Relaxed structures from a DFT study of an O vacancy near the interface of HfO2/SiO2 on Si(001)

They can include metastable forms and reference structures, such as a clean host or a free molecule. Learned potentials proposed many of the starting structures, and made any amorphous part.

A periodic cell (H8Hf66O259Si244, charge -1, net moment 1 μB), relaxed in HSE06:
577
Lattice="10.8885 10.8885 0 -10.8885 10.8885 0 1.0762 -0.3654 37.9438" pbc="T T T"
O -2.544 8.102 0.219
O -8.009 13.61 0.171
O 2.876 13.605 0.16
O -2.546 18.993 0.215
Si -1.405 9.258 0.261
Si -6.835 14.737 0.29
Si 4.051 14.732 0.278
Si -1.402 20.145 0.254
Si 1.621 1.722 0.433
Si 2.03 7.051 0.366
Si -6.763 9.378 0.418
Si 4.133 9.386 0.43
Si 1.614 12.611 0.421
Si 2.023 17.929 0.354
Si -3.668 6.967 0.498
Si -3.666 17.855 0.499
Si -1.687 3.565 0.621
Si -3.36 12.683 0.577
Si 7.524 12.674 0.575
Si -1.686 14.461 0.619
Si 0.271 8.147 1.542
Si 0.271 19.032 1.538
Si -8.03 10.935 1.621
Si 2.854 10.94 1.622
Si 3.05 5.462 1.716
Si -5.23 8.193 1.745
Si -2.38 10.902 1.71
Si 8.511 10.899 1.71
Si -5.19 13.671 1.662
Si 5.696 13.67 1.658
Si 3.049 16.346 1.706
Si -2.554 5.381 1.799
Si 5.662 8.192 1.753
Si -2.553 16.272 1.804
Si 0.127 2.762 1.862
Si 0.126 13.65 1.858
Si -1.074 6.792 2.99
Si -9.333 9.529 2.992
Si 1.554 9.531 2.997
Si -3.828 9.571 3.042
Si 7.065 9.57 3.048
Si -6.588 12.265 2.977
Si 4.298 12.266 2.976
Si -1.072 17.682 2.993
Si 1.588 4.16 3.069
Si -6.523 6.798 3.116
Si 4.367 6.799 3.127
Si 1.588 15.046 3.064
Si -1.079 1.288 3.19
Si -3.939 4.107 3.155
Si -1.08 12.178 3.189
Si -3.938 14.996 3.16
Si -2.511 2.709 4.431
Si 0.242 5.493 4.437
Si -7.946 8.191 4.377
Si -2.453 8.166 4.362
Si 2.94 8.192 4.384
Si -5.226 10.918 4.379
Si 5.661 10.919 4.381
Si -7.929 13.629 4.375
Si -2.511 13.596 4.434
Si 2.959 13.63 4.373
Si 0.245 16.379 4.436
Si -2.45 19.054 4.371
Si -5.218 5.472 4.527
Si -10.599 10.836 4.489
Si 0.286 10.837 4.491
Si -5.217 16.357 4.537
Si -1.126 4.094 5.765
Si 4.283 4.081 5.803
Si -3.801 6.839 5.793
Si 1.597 6.848 5.778
Si -6.569 9.545 5.75
Si -1.122 9.498 5.789
Si 4.316 9.547 5.756
Si -9.249 12.26 5.782
Si -3.876 12.252 5.777
Si 1.636 12.262 5.78
Si 7.014 12.257 5.775
Si -1.124 14.979 5.766
Si 4.284 14.975 5.794
Si -3.798 17.724 5.802
Si 1.603 17.737 5.771
Si -1.115 20.388 5.792
Si 0.248 2.734 7.122
Si 2.942 5.477 7.132
Si -5.19 8.199 7.128
Si 5.695 8.197 7.131
Si -2.491 10.889 7.108
Si 8.402 10.895 7.104
Si -5.218 13.617 7.138
Si 0.247 13.619 7.125
Si 5.675 13.631 7.131
Si 2.947 16.369 7.126
Si -2.463 5.457 7.154
Si 0.238 8.164 7.161
Si -7.897 10.908 7.152
Si 2.985 10.913 7.154
Si -2.459 16.336 7.16
Si 0.25 19.051 7.159
Si -1.136 1.373 8.468
Si -3.852 4.096 8.493
Si 1.593 4.119 8.485
Si -6.553 6.817 8.48
Si -1.114 6.813 8.531
Si 4.328 6.816 8.484
Si -9.269 9.532 8.493
Si 1.604 9.536 8.493
Si -3.824 9.552 8.496
Si 7.068 9.556 8.488
Si -6.539 12.266 8.524
Si -1.136 12.251 8.47
Si 4.35 12.282 8.508
Si -3.85 14.966 8.494
Si 1.595 15.013 8.475
Si -1.099 17.697 8.524
Si 0.215 -0.011 9.81
Si 2.984 2.786 9.832
Si 5.684 5.446 9.847
Si 0.205 10.874 9.829
Si 5.74 10.935 9.847
Si 2.994 13.694 9.819
Si -2.497 2.728 9.85
Si 0.243 5.45 9.879
Si -5.195 5.469 9.858
Si -7.887 8.183 9.858
Si -2.483 8.189 9.877
Si 2.988 8.193 9.853
Si 8.414 8.183 9.855
Si -5.154 10.913 9.871
Si -2.499 13.592 9.855
Si 0.253 16.335 9.882
Si 1.605 12.289 11.049
Si 1.591 1.385 11.073
Si -1.164 4.104 11.205
Si -3.857 6.838 11.228
Si 1.618 6.827 11.208
Si 7.039 6.816 11.185
Si -6.478 9.527 11.206
Si 9.758 9.545 11.237
Si 4.404 9.56 11.169
Si -1.161 14.976 11.19
Si 1.633 17.711 11.216
Si 4.352 4.106 11.259
Si -1.142 9.54 11.272
Si -3.816 12.239 11.293
Si 7.067 12.269 11.273
Si 4.353 15.02 11.254
Si 0.206 2.665 12.441
Si -7.886 10.963 12.382
Si 3.028 11.017 12.37
Si 0.227 13.555 12.426
Si -2.498 5.502 12.588
Si 2.996 5.519 12.587
Si 0.268 8.179 12.586
Si 5.745 8.198 12.573
Si -5.174 13.617 12.646
Si 5.723 13.665 12.636
Si -2.52 16.35 12.56
Si 3.02 16.423 12.617
Si 0.256 19.062 12.561
Si -5.141 8.196 12.671
Si -2.516 10.839 12.721
Si 8.392 10.867 12.656
Si 1.579 4.039 13.713
Si -9.19 9.605 13.728
Si 1.74 9.632 13.695
Si 1.579 14.948 13.707
Si -6.563 12.177 13.898
Si -1.043 12.212 13.912
Si 9.799 12.23 13.932
Si 4.328 12.261 13.904
Si -1.126 17.706 13.909
Si -3.847 4.173 14.016
Si -1.094 6.826 13.973
Si 4.314 6.947 13.971
Si -3.846 15.011 14.018
Si -6.581 6.941 14.077
Si 7.08 9.488 14.082
Si -3.803 9.464 14.23
Si 2.673 2.482 15.036
Si 0.576 0.181 15.137
Si 0.086 5.152 15.085
Si 3.431 8.851 15.103
Si 5.215 10.461 15.138
Si 0.64 11.081 15.131
Si 2.671 13.443 15.087
Si 0.076 16.077 15.053
Si -2.181 2.984 15.189
Si -7.589 8.79 15.226
Si -5.75 10.402 15.24
Si -2.122 13.849 15.166
Si 5.869 5.793 15.27
Si -4.977 5.802 15.37
Si 8.268 7.853 15.432
O 1.594 1.378 15.566
Si -2.526 7.82 15.608
O 1.625 12.296 15.589
O -1.014 14.973 15.638
O -1.034 4.07 15.654
O 7.083 6.779 15.726
O -3.747 6.767 15.845
H 0.849 16.703 16.147
H 0.865 5.766 16.177
O 3.142 3.246 16.382
O 3.063 14.255 16.437
O 0.43 10.219 16.51
O -2.666 13.069 16.495
O 8.048 13.154 16.497
O 0.318 21.134 16.529
O 2.783 8.839 16.621
H 5.471 10.839 16.556
H -5.51 10.868 16.634
O 5.062 5.488 16.653
O 2.496 19.557 16.68
O 5.156 16.318 16.76
O -1.976 19.014 16.918
O -1.821 7.995 17.1
Si 1.477 9.363 17.432
Si 1.277 20.259 17.523
O -4.359 14.576 17.692
Si 2.632 3.327 17.917
O 0.703 8.035 17.888
Si -3.032 13.687 17.949
O 1.112 3.904 17.99
Si 5.313 4.695 18.033
Si 7.834 13.622 18.038
Si 2.605 14.325 17.989
O -0.864 16.841 17.97
O -0.728 5.806 18.081
O 6.533 14.58 18.073
O 1.088 14.943 18.112
Si -0.752 7.415 18.226
Si 5.339 15.651 18.218
Si -1.123 18.427 18.182
O 0.321 19.151 18.202
O -1.628 3.378 18.463
O -1.655 14.403 18.452
O 3.865 4.179 18.569
O -8.214 12.757 18.574
O 2.635 12.831 18.58
Si -0.392 15.435 18.642
Si -0.316 4.345 18.687
O -8.962 10.27 18.687
O 1.982 10.264 18.676
O 3.851 15.14 18.674
O 7.356 12.377 18.931
O -3.569 12.581 18.966
O 5.927 5.596 19.224
O -5.001 5.797 19.341
Si -8.895 11.657 19.527
Si 2.061 11.653 19.51
O -1.927 18.675 19.591
O -0.98 7.815 19.793
O -4.332 10.206 19.848
O 0.484 1.269 19.868
O 0.556 12.103 19.92
O 6.557 10.063 19.953
O -0.057 4.41 20.246
O -1.853 11.221 20.245
Si 7.421 11.431 20.235
Si -3.45 11.532 20.177
O -0.245 15.67 20.217
O 9.023 11.212 20.442
Si -4.399 5.565 20.839
O 2.946 11.491 20.839
Si -4.618 16.12 20.765
O -8.044 11.487 20.87
O -2.957 4.898 21.012
Si -0.614 11.902 20.982
Si -0.589 1.096 21.052
O -3.195 15.435 21.078
Hf 5.78 8.805 21.243
Si -1.833 18.911 21.201
Si -0.563 7.238 21.313
Hf -5.028 9.133 21.333
O 5.092 4.296 21.372
O -4.28 7.116 21.42
O 3.855 8.229 21.439
O 6.236 6.697 21.464
O 2.912 5.803 21.57
O -3.896 12.105 21.609
O 6.896 12.056 21.618
O 5.409 15.461 21.577
O -0.689 19.858 21.644
O 3.138 16.725 21.665
O 1.163 7.82 21.794
O -0.908 13.294 21.829
Hf -1.287 15.364 21.803
O -0.927 2.453 21.928
Hf -1.145 4.624 21.884
O -6.767 8.285 21.919
O 7.684 8.567 21.995
O -1.711 17.475 22.02
Si 3.702 4.497 22.131
Si 2.718 7.308 22.126
O 3.002 14.102 22.148
O 1.482 18.701 22.086
O 2.813 3.173 22.194
Si 3.932 15.415 22.197
O -0.19 10.993 22.259
O 10.933 11.193 22.318
O -1.2 8.34 22.397
Si 2.929 18.169 22.358
O 5.171 10.231 22.563
O -5.952 10.578 22.595
O -3.652 9.411 22.672
Hf 3.125 11.916 22.745
Hf -7.736 11.939 22.763
O 0.319 15.687 23.092
Hf 0.582 20.18 23.126
O 0.469 4.924 23.169
O 2.376 9.962 23.23
Hf 7.463 6.667 23.281
Hf -3.25 7.434 23.297
Hf 0.421 9.275 23.303
O -8.442 10.015 23.328
Hf -4.339 11.617 23.5
Hf 6.509 11.659 23.536
O 1.477 12.745 23.464
O 4.864 12.819 23.608
O 1.537 1.834 23.7
O -5.981 12.889 23.662
O 3.723 4.784 23.775
O 3.02 7.422 23.779
O 3.859 15.614 23.838
O -4.475 15.901 23.802
Hf -0.521 1.61 23.909
O -4.078 5.375 23.924
Hf -0.53 12.464 23.869
O -2.527 12.879 23.945
O -2.096 15.747 23.9
O 5.659 7.582 23.966
O 8.288 12.696 23.981
O 3.226 18.185 24.026
O -1.773 4.353 24.075
O -5.116 7.736 24.149
Hf 4.23 9.206 24.136
Hf 1.837 14.748 24.073
Hf 1.813 3.821 24.192
Hf -6.602 9.264 24.156
O 0.479 18.717 24.638
O 0.465 7.789 24.68
O -0.294 10.655 24.744
O 10.583 10.658 24.726
Hf -0.528 16.922 24.683
O -2.275 18.324 24.744
Hf -0.619 5.911 24.796
O 6.115 10.086 24.875
Hf 7.493 14.486 24.931
Hf 4.995 5.887 24.986
O -2.2 7.461 24.959
O -4.85 10.182 24.96
O 3.609 11.184 25.019
Hf -3.454 14.471 24.971
Hf 5.155 16.859 24.97
O -7.285 11.243 25.114
O 0.092 13.924 25.176
O 0.148 3.035 25.3
O 1.32 16.354 25.387
O 1.263 5.463 25.542
O -4.289 12.532 25.539
O 6.509 12.494 25.555
Hf -6.363 13.043 25.704
Hf 4.522 13.093 25.704
O 2.658 13.868 25.764
O 5.561 14.898 25.794
O 2.735 3.026 25.905
O -5.345 14.896 25.913
Hf 2.016 7.293 26
O 3.586 8.739 26.015
Hf 2.108 18.197 25.953
O -7.267 8.786 26.051
O 6.633 6.281 26.316
O 3.661 6.041 26.452
O -4.273 6.321 26.483
O 8.558 9.753 26.493
O 3.729 16.933 26.459
O -2.333 9.792 26.555
O -1.152 16.897 26.563
O -1.201 5.975 26.714
Hf 6.772 10.633 26.713
Hf 8.245 7.583 26.756
Hf 10.479 10.439 26.751
Hf -0.438 10.466 26.834
Hf -4.144 10.671 26.777
O 1.411 0.779 26.91
O -2.982 3.721 26.883
Hf -2.658 7.585 26.922
O 1.17 9.124 26.878
Hf -7.922 10.474 26.936
Hf 2.95 10.464 26.901
O 1.411 11.678 26.862
O -2.948 14.642 26.877
O 1.22 20.013 26.864
O 9.884 12.343 27.041
O -0.99 12.389 27.037
Hf 0.892 13.622 27.084
Hf 0.908 2.715 27.162
O 4.616 11.745 27.326
O -6.184 11.735 27.366
O -4.42 8.84 27.623
O 6.456 8.812 27.556
Hf -4.414 15.797 27.875
Hf 6.485 15.785 27.916
O 1.86 17.762 28.021
O -0.967 18.815 28.004
O 1.888 6.912 28.071
O -0.99 7.923 28.129
O -0.554 3.885 28.238
O -3.648 12.038 28.212
O 7.207 11.987 28.181
O 2.234 14.643 28.247
O -0.524 14.824 28.165
O 2.204 3.793 28.333
Hf 8.811 13.371 28.349
Hf -2.051 13.417 28.378
O 4.889 14.502 28.372
Hf 3.32 16.37 28.415
Hf 3.327 5.481 28.468
O -6.005 14.55 28.455
O -2.9 17.055 28.522
O -2.919 6.121 28.665
Hf -0.961 16.768 28.709
Hf -0.98 5.822 28.811
O 5.168 6.395 28.814
O -5.751 6.372 28.883
O -8.154 9.687 28.888
O 2.715 9.711 28.858
O -0.32 10.343 28.884
O 10.573 10.323 28.863
Hf 0.779 8.501 28.987
Hf 0.787 19.409 28.95
Hf 5.555 12.733 29.187
Hf -5.326 12.758 29.21
O 0.899 1.868 29.399
Hf -5.182 8.312 29.416
Hf 5.73 8.33 29.38
O 0.874 12.773 29.369
O 7.25 14.326 29.415
O -3.618 14.378 29.409
O 5.347 10.472 29.647
O -5.531 10.481 29.692
O -7.197 12.392 29.899
O 3.684 12.386 29.894
O 0.176 6.914 30.147
O 0.134 17.837 30.097
Hf 2.336 2.977 30.208
Hf 2.326 13.871 30.161
O 9.219 12.743 30.254
O -1.659 12.771 30.269
O 2.828 15.984 30.322
O 2.885 5.119 30.368
O -3.562 8.217 30.393
O 7.336 8.216 30.378
Hf -7.334 10.362 30.538
Hf 3.548 10.356 30.512
Hf -0.03 11.394 30.589
Hf 10.851 11.371 30.569
O -1.366 4.626 30.803
O -1.367 15.52 30.759
O -6.52 8.482 30.925
O 4.37 8.474 30.888
O 0.876 9.36 30.884
O 0.882 20.248 30.872
O 5.83 13.349 31.239
O -5.055 13.38 31.25
Hf -2.985 14.133 31.394
Hf 7.899 14.108 31.385
O 1.924 0.837 31.627
O 1.911 11.723 31.614
O 1.06 3.701 31.68
O 1.052 14.563 31.66
Si -3.197 8.414 31.949
Si 7.692 8.416 31.937
Si -0.315 4.486 32.01
O 3.508 14.291 32.025
Si -0.316 15.371 31.963
O 3.503 3.397 32.063
O -3.832 4.905 32.1
Hf 0.256 7.856 32.139
O -3.824 15.816 32.104
Hf 0.254 18.748 32.117
O -1.734 7.857 32.191
O -1.737 18.744 32.19
O 2.383 7.217 32.269
O -3.438 9.957 32.339
O 7.449 9.959 32.326
O -1.029 11.003 32.289
O 9.864 10.988 32.286
O 2.384 18.1 32.255
Hf 2.502 16.075 32.423
Hf 2.508 5.194 32.453
Si -6.076 13.485 32.52
Si 4.805 13.482 32.501
O 0.335 5.811 32.648
O -3.092 12.607 32.647
O 0.342 16.696 32.592
O -7.691 9.84 32.729
O 3.197 9.841 32.703
O 7.805 12.601 32.654
O -4.386 7.587 32.779
O 6.495 7.598 32.768
Si -2.497 11.147 32.936
Si 8.399 11.138 32.934
O -6.661 12.016 32.903
O 4.212 12.019 32.896
O 4.725 5.958 32.953
Hf -6.847 7.951 32.966
Hf 4.048 7.96 32.953
Si -8.166 11.361 33.012
Si 2.714 11.359 32.997
O 4.726 16.841 32.951
O -1.092 3.571 33.128
Si -4.515 5.934 33.103
Si 6.371 5.948 33.106
O -1.106 14.475 33.096
O 5.408 14.186 33.845
O 0.286 8.708 33.937
O -5.471 14.192 33.86
O 0.288 19.58 33.925
O 1.912 0.78 34.339
O 1.904 11.663 34.325
O 2.445 5.214 34.42
O 2.425 16.094 34.395
O -3.701 5.831 34.518
O -3.713 16.737 34.524
O -2.636 10.961 34.561
O 8.255 10.951 34.559
Si -0.901 14.324 34.749
Si -0.895 3.426 34.777
O 3.418 7.633 34.819
O 3.4 18.506 34.825
O 0.628 2.878 35.139
O 0.619 13.766 35.113
O -1.265 4.894 35.331
O -1.626 7.446 35.262
O -2.09 13.392 35.279
O 8.805 13.378 35.3
O -1.268 15.792 35.305
O -1.636 18.345 35.259
O 3.486 2.524 35.365
Si 2.452 6.466 35.435
Si -0.134 8.126 35.367
O 3.48 13.408 35.352
Si -5.78 13.676 35.387
Si 5.104 13.669 35.372
Si 2.433 17.334 35.425
Si -0.137 19.009 35.358
Si 1.96 1.941 35.475
Si -2.41 6.049 35.489
O -4.686 12.461 35.537
O 6.201 12.456 35.524
Si 1.951 12.829 35.459
Si -2.413 16.944 35.486
Si -3.075 12.134 35.574
Si 7.81 12.123 35.574
O 0.945 6.984 35.738
O 0.927 17.854 35.731
O -0.082 9.208 36.611
O -5.449 14.681 36.632
O 5.435 14.673 36.619
O -0.076 20.091 36.603
O 1.887 1.239 36.935
O 2.884 5.908 36.904
O 1.877 12.133 36.923
O 2.869 16.78 36.895
O -3.034 6.004 36.989
O -3.025 16.885 36.99
O -2.736 11.68 37.078
O 8.137 11.665 37.081
H -0.125 3.633 37.242
H -5.041 9.586 37.152
H 5.858 9.593 37.165
H -0.13 14.528 37.236
O -6.768 7.88 37.889
O 4.127 7.89 37.901
